Relaxed surfaces of HgSb2 (P-3m1)

Miller indices refer to the conventional cell with roughly a = 4.3 Å, c = 6.6 Å. A slab's termination, or an adsorbate's site, needn't be the most stable one. Unless it was free, the lattice is the bulk crystal's, which may come from another functional.

A (0001) slab (3 Hg and 6 Sb atoms), relaxed in r2SCAN+rVV10 with the first 3 atoms held:
9
Lattice="4.219 0 0 -2.1095 3.6538 0 0 0 28.9989" pbc="T T F"
Hg 0 0 12.697
Sb 0 2.436 14.649
Sb 2.11 1.218 16.302
Hg 0 0 6.606
Sb 0 2.436 9.013
Sb 2.11 1.218 10.612
Hg 0 0 18.316
Sb 0 2.436 20.43
Sb 2.11 1.218 22.013

A (0001) slab (6 Hg and 12 Sb atoms), relaxed in r2SCAN+rVV10:
18
Lattice="4.219 0 0 0 7.3075 0 0 0 30.9506" pbc="T T F"
Hg 0 0.022 6.782
Sb 0 2.549 8.899
Sb 2.11 5.99 8.996
Sb 2.11 1.231 10.405
Sb 0 4.877 10.667
Hg 0 0.053 12.614
Hg 2.11 3.619 12.668
Sb 0 2.431 14.659
Sb 2.11 6.092 14.668
Sb 2.11 1.223 16.292
Sb 0 4.869 16.283
Hg 0 0.035 18.283
Hg 2.11 3.601 18.336
Sb 2.11 6.084 20.283
Sb 0 2.423 20.546
Sb 0 4.972 21.955
Sb 2.11 1.105 22.052
Hg 2.11 3.631 24.169
